Relaxed structures: Na2MgZnAs2

In Na2MgZnAs2, a fraction x of the As atoms was replaced by Sb. Every composition used one cell of 12 atoms with 4 of these sites, and the atoms and the lattice relaxed.

Na2MgZnAs2 (P-4m2), relaxed in HSE06 (our DFT code):
{"group": "P-4m2", "cell": {"a": 4.526, "c": 6.4}, "sites": [["As", "2g", 0, 0.5, 0.7443], ["Mg", "1b", 0.5, 0.5, 0], ["Na", "1a", 0, 0, 0], ["Na", "1c", 0.5, 0.5, 0.5], ["Zn", "1d", 0, 0, 0.5]]}

Na2MgZnAs2 (P-4m2), relaxed in AM05 (VASP):
{"group": "P-4m2", "cell": {"a": 4.516, "c": 6.386}, "sites": [["As", "2g", 0, 0.5, 0.7428], ["Mg", "1b", 0.5, 0.5, 0], ["Na", "1a", 0, 0, 0], ["Na", "1c", 0.5, 0.5, 0.5], ["Zn", "1d", 0, 0, 0.5]]}

Na2MgZnAs2 (P-4m2), relaxed in BLYP+D3 (SIESTA):
{"group": "P-4m2", "cell": {"a": 4.505, "c": 6.359}, "sites": [["As", "2g", 0, 0.5, 0.7464], ["Mg", "1b", 0.5, 0.5, 0], ["Na", "1a", 0, 0, 0], ["Na", "1c", 0.5, 0.5, 0.5], ["Zn", "1d", 0, 0, 0.5]]}

Na4Mg2Zn2SbAs3 (Fmm2), unstable to distortion according to a learned potential, relaxed in PBEsol (our DFT code):
{"group": "Fmm2", "cell": {"a": 9.097, "b": 9.23, "c": 12.938}, "sites": [["As", "4a", 0, 0, 0.3783], ["As", "8b", 0.25, 0.25, 0.1226], ["Mg", "8c", 0, 0.243, 0.2485], ["Na", "8c", 0, 0.239, 0.5035], ["Na", "8d", 0.2455, 0, 0.2444], ["Sb", "4a", 0, 0, 0.8818], ["Zn", "8d", 0.2446, 0, 0.5009]]}

Na4Mg2Zn2SbAs3 (Fmm2), unstable to distortion according to a learned potential, relaxed in r2SCAN (our DFT code):
{"group": "Fmm2", "cell": {"a": 9.12, "b": 9.257, "c": 12.969}, "sites": [["As", "4a", 0, 0, 0.3776], ["As", "8b", 0.25, 0.25, 0.1235], ["Mg", "8c", 0, 0.2428, 0.2485], ["Na", "8c", 0, 0.2388, 0.5036], ["Na", "8d", 0.2455, 0, 0.2444], ["Sb", "4a", 0, 0, 0.8811], ["Zn", "8d", 0.2451, 0, 0.5007]]}

Na4Mg2Zn2SbAs3 (Fmm2), unstable to distortion according to a learned potential, relaxed in AM05 (VASP):
{"group": "Fmm2", "cell": {"a": 9.119, "b": 9.27, "c": 12.981}, "sites": [["As", "4a", 0, 0, 0.3784], ["As", "8b", 0.25, 0.25, 0.1229], ["Mg", "8c", 0, 0.243, 0.2486], ["Na", "8c", 0, 0.2391, 0.5036], ["Na", "8d", 0.2455, 0, 0.2442], ["Sb", "4a", 0, 0, 0.8819], ["Zn", "8d", 0.2445, 0, 0.5006]]}

Na2MgZnSbAs (Pmm2), relaxed in HSE06 (our DFT code):
{"group": "Pmm2", "cell": {"a": 4.61, "b": 4.743, "c": 6.644}, "sites": [["As", "1d", 0.5, 0.5, 0.2501], ["Mg", "1b", 0, 0.5, 0.0067], ["Na", "1b", 0, 0.5, 0.4854], ["Na", "1c", 0.5, 0, 0.0219], ["Sb", "1a", 0, 0, 0.7393], ["Zn", "1c", 0.5, 0, 0.4965]]}

Na2MgZnSbAs (Pmm2), relaxed in PBEsol (our DFT code):
{"group": "Pmm2", "cell": {"a": 4.577, "b": 4.723, "c": 6.608}, "sites": [["As", "1b", 0, 0.5, 0.2515], ["Mg", "1d", 0.5, 0.5, 0.0061], ["Na", "1a", 0, 0, 0.0233], ["Na", "1d", 0.5, 0.5, 0.4856], ["Sb", "1c", 0.5, 0, 0.7374], ["Zn", "1a", 0, 0, 0.4962]]}

Na2MgZnSbAs (Pmm2), relaxed in r2SCAN (our DFT code):
{"group": "Pmm2", "cell": {"a": 4.589, "b": 4.744, "c": 6.626}, "sites": [["As", "1b", 0, 0.5, 0.2493], ["Mg", "1d", 0.5, 0.5, 0.0063], ["Na", "1a", 0, 0, 0.0237], ["Na", "1d", 0.5, 0.5, 0.4852], ["Sb", "1c", 0.5, 0, 0.7384], ["Zn", "1a", 0, 0, 0.4972]]}

Na2MgZnSbAs (Pmm2), relaxed in AM05 (VASP):
{"group": "Pmm2", "cell": {"a": 4.587, "b": 4.748, "c": 6.632}, "sites": [["As", "1b", 0, 0.5, 0.2505], ["Mg", "1d", 0.5, 0.5, 0.0059], ["Na", "1a", 0, 0, 0.024], ["Na", "1d", 0.5, 0.5, 0.4854], ["Sb", "1c", 0.5, 0, 0.7372], ["Zn", "1a", 0, 0, 0.497]]}

Na2MgZnSbAs (Pmm2), relaxed in BLYP+D3 (SIESTA):
{"group": "Pmm2", "cell": {"a": 4.577, "b": 4.771, "c": 6.6}, "sites": [["As", "1d", 0.5, 0.5, 0.2457], ["Mg", "1b", 0, 0.5, 0.0048], ["Na", "1b", 0, 0.5, 0.4872], ["Na", "1c", 0.5, 0, 0.0252], ["Sb", "1a", 0, 0, 0.7403], ["Zn", "1c", 0.5, 0, 0.4968]]}

Na4Mg2Zn2Sb3As (Fmm2), relaxed in PBEsol (our DFT code):
{"group": "Fmm2", "cell": {"a": 9.13, "b": 10.058, "c": 13.592}, "sites": [["As", "4a", 0, 0, 0.155], ["Mg", "8d", 0.2398, 0, 0.2563], ["Na", "8c", 0, 0.2482, 0.7325], ["Na", "8d", 0.2027, 0, 0.0076], ["Sb", "4a", 0, 0, 0.6173], ["Sb", "8b", 0.25, 0.25, 0.3834], ["Zn", "8c", 0, 0.2021, 0.4841]]}

Na4Mg2Zn2Sb3As (Fmm2), relaxed in r2SCAN (our DFT code):
{"group": "Fmm2", "cell": {"a": 9.174, "b": 10.097, "c": 13.654}, "sites": [["As", "4a", 0, 0, 0.156], ["Mg", "8d", 0.2385, 0, 0.2559], ["Na", "8c", 0, 0.2482, 0.7329], ["Na", "8d", 0.2024, 0, 0.0084], ["Sb", "4a", 0, 0, 0.6178], ["Sb", "8b", 0.25, 0.25, 0.383], ["Zn", "8c", 0, 0.1996, 0.4829]]}

Na4Mg2Zn2Sb3As (Fmm2), relaxed in AM05 (VASP):
{"group": "Fmm2", "cell": {"a": 9.15, "b": 10.143, "c": 13.666}, "sites": [["As", "4a", 0, 0, 0.1576], ["Mg", "8d", 0.2397, 0, 0.2571], ["Na", "8c", 0, 0.248, 0.7314], ["Na", "8d", 0.2007, 0, 0.0084], ["Sb", "4a", 0, 0, 0.6171], ["Sb", "8b", 0.25, 0.25, 0.3835], ["Zn", "8c", 0, 0.1979, 0.4822]]}

Na2MgZnSb2 (P-4m2), relaxed in HSE06 (our DFT code):
{"group": "P-4m2", "cell": {"a": 4.826, "c": 6.827}, "sites": [["Mg", "1b", 0.5, 0.5, 0], ["Na", "1a", 0, 0, 0], ["Na", "1c", 0.5, 0.5, 0.5], ["Sb", "2g", 0, 0.5, 0.743], ["Zn", "1d", 0, 0, 0.5]]}

Na2MgZnSb2 (P-4m2), relaxed in PBEsol (our DFT code):
{"group": "P-4m2", "cell": {"a": 4.795, "c": 6.787}, "sites": [["Mg", "1b", 0.5, 0.5, 0], ["Na", "1a", 0, 0, 0], ["Na", "1c", 0.5, 0.5, 0.5], ["Sb", "2g", 0, 0.5, 0.7412], ["Zn", "1d", 0, 0, 0.5]]}

Na2MgZnSb2 (P-4m2), relaxed in r2SCAN (our DFT code):
{"group": "P-4m2", "cell": {"a": 4.817, "c": 6.813}, "sites": [["Mg", "1b", 0.5, 0.5, 0], ["Na", "1a", 0, 0, 0], ["Na", "1c", 0.5, 0.5, 0.5], ["Sb", "2g", 0, 0.5, 0.7426], ["Zn", "1d", 0, 0, 0.5]]}

Na2MgZnSb2 (P-4m2), relaxed in AM05 (VASP):
{"group": "P-4m2", "cell": {"a": 4.813, "c": 6.812}, "sites": [["Mg", "1b", 0.5, 0.5, 0], ["Na", "1a", 0, 0, 0], ["Na", "1c", 0.5, 0.5, 0.5], ["Sb", "2g", 0, 0.5, 0.7413], ["Zn", "1d", 0, 0, 0.5]]}

Na2MgZnSb2 (P-4m2), relaxed in BLYP+D3 (SIESTA):
{"group": "P-4m2", "cell": {"a": 4.806, "c": 6.811}, "sites": [["Mg", "1b", 0.5, 0.5, 0], ["Na", "1a", 0, 0, 0], ["Na", "1c", 0.5, 0.5, 0.5], ["Sb", "2g", 0, 0.5, 0.7448], ["Zn", "1d", 0, 0, 0.5]]}
